Relaxed structures: Au(001) on Sr-ended SrHfO3(010) (orthorhombic perovskite structure)

The metal film is strained to fit the substrate, and the learned potential PET-MAD placed it. DFT then relaxed the substrate's upper half and the film's two nearest planes, with the rest of the film rigid.

The substrate's slab alone (16 Hf, 48 O and 16 Sr atoms), relaxed in r2SCAN+rVV10:
80
Lattice="5.7537 0 0 0 23.1242 0 0 0 26.4736" pbc="T T F"
O 1.549 1.549 5.503
O 1.328 4.439 5.5
O 1.549 7.33 5.503
O 1.328 10.22 5.5
O 1.549 13.111 5.503
O 1.328 16.001 5.5
O 1.549 18.892 5.503
O 1.328 21.782 5.5
Hf 0.057 2.867 5.801
Hf 2.821 5.758 5.801
Hf 0.057 8.648 5.801
Hf 2.821 11.539 5.801
Hf 0.057 14.429 5.801
Hf 2.821 17.32 5.801
Hf 0.057 20.21 5.801
Hf 2.821 23.101 5.801
O 4.392 1.367 6.042
O 4.238 4.258 6.043
O 4.392 7.149 6.042
O 4.238 10.039 6.043
O 4.392 12.93 6.042
O 4.238 15.82 6.043
O 4.392 18.711 6.042
O 4.238 21.601 6.043
O 2.471 0.087 7.725
Sr 2.909 2.738 7.725
O 0.405 2.977 7.725
Sr 5.721 5.629 7.725
O 2.471 5.868 7.725
Sr 2.909 8.519 7.725
O 0.405 8.758 7.725
Sr 5.721 11.41 7.725
O 2.471 11.649 7.725
Sr 2.909 14.3 7.725
O 0.405 14.539 7.725
Sr 5.721 17.191 7.725
O 2.471 17.43 7.725
Sr 2.909 20.082 7.725
O 0.405 20.32 7.725
Sr 5.721 22.972 7.725
O 4.568 1.202 9.552
O 4.065 4.093 9.552
O 4.568 6.984 9.552
O 4.065 9.874 9.552
O 4.568 12.764 9.552
O 4.065 15.655 9.552
O 4.568 18.546 9.552
O 4.065 21.436 9.552
Hf 2.861 0.028 9.819
Hf 0.018 2.92 9.819
Hf 2.861 5.809 9.819
Hf 0.018 8.701 9.819
Hf 2.861 11.59 9.819
Hf 0.018 14.482 9.819
Hf 2.861 17.372 9.819
Hf 0.018 20.263 9.819
O 1.714 1.733 10.037
O 1.167 4.623 10.038
O 1.714 7.514 10.037
O 1.167 10.404 10.038
O 1.714 13.295 10.037
O 1.167 16.185 10.038
O 1.714 19.076 10.037
O 1.167 21.966 10.038
Sr 5.637 0.222 11.659
Sr 2.996 3.112 11.659
Sr 5.637 6.003 11.659
Sr 2.996 8.893 11.659
Sr 5.637 11.784 11.659
Sr 2.996 14.674 11.659
Sr 5.637 17.565 11.659
Sr 2.996 20.455 11.659
O 5.417 2.755 11.81
O 3.22 5.645 11.81
O 5.417 8.536 11.81
O 3.22 11.426 11.81
O 5.417 14.317 11.81
O 3.22 17.207 11.81
O 5.417 20.098 11.81
O 3.22 22.988 11.81

The strained film alone (64 Au atoms), relaxed in r2SCAN+rVV10:
64
Lattice="5.7537 0 0 0 23.1242 0 0 0 26.4736" pbc="T T F"
Au 0.061 2.612 14.024
Au 2.938 2.612 14.024
Au 2.579 5.503 14.024
Au 5.455 5.503 14.024
Au 2.219 8.393 14.024
Au 5.096 8.393 14.024
Au 1.859 11.284 14.024
Au 4.736 11.284 14.024
Au 1.5 14.174 14.024
Au 4.377 14.174 14.024
Au 1.14 17.064 14.024
Au 4.017 17.064 14.024
Au 0.781 19.955 14.024
Au 3.657 19.955 14.024
Au 0.421 22.846 14.024
Au 3.298 22.846 14.024
Au 1.68 1.168 16.096
Au 4.556 1.168 16.096
Au 1.32 4.059 16.096
Au 4.197 4.059 16.096
Au 0.96 6.949 16.096
Au 3.837 6.949 16.096
Au 0.601 9.84 16.096
Au 3.478 9.84 16.096
Au 0.241 12.73 16.096
Au 3.118 12.73 16.096
Au 2.758 15.621 16.096
Au 5.635 15.621 16.096
Au 2.399 18.511 16.096
Au 5.276 18.511 16.096
Au 2.039 21.402 16.096
Au 4.916 21.402 16.096
Au 0.063 2.617 18.176
Au 2.94 2.617 18.176
Au 2.58 5.507 18.176
Au 5.457 5.507 18.176
Au 2.22 8.398 18.176
Au 5.097 8.398 18.176
Au 1.861 11.288 18.176
Au 4.738 11.288 18.176
Au 1.501 14.179 18.176
Au 4.378 14.179 18.176
Au 1.142 17.069 18.176
Au 4.018 17.069 18.176
Au 0.782 19.96 18.176
Au 3.659 19.96 18.176
Au 0.422 22.85 18.176
Au 3.299 22.85 18.176
Au 1.681 1.171 20.226
Au 4.558 1.171 20.226
Au 1.321 4.062 20.226
Au 4.198 4.062 20.226
Au 0.962 6.952 20.226
Au 3.839 6.952 20.226
Au 0.602 9.843 20.226
Au 3.479 9.843 20.226
Au 0.243 12.733 20.226
Au 3.119 12.733 20.226
Au 2.76 15.624 20.226
Au 5.637 15.624 20.226
Au 2.4 18.515 20.226
Au 5.277 18.515 20.226
Au 2.041 21.405 20.226
Au 4.917 21.405 20.226
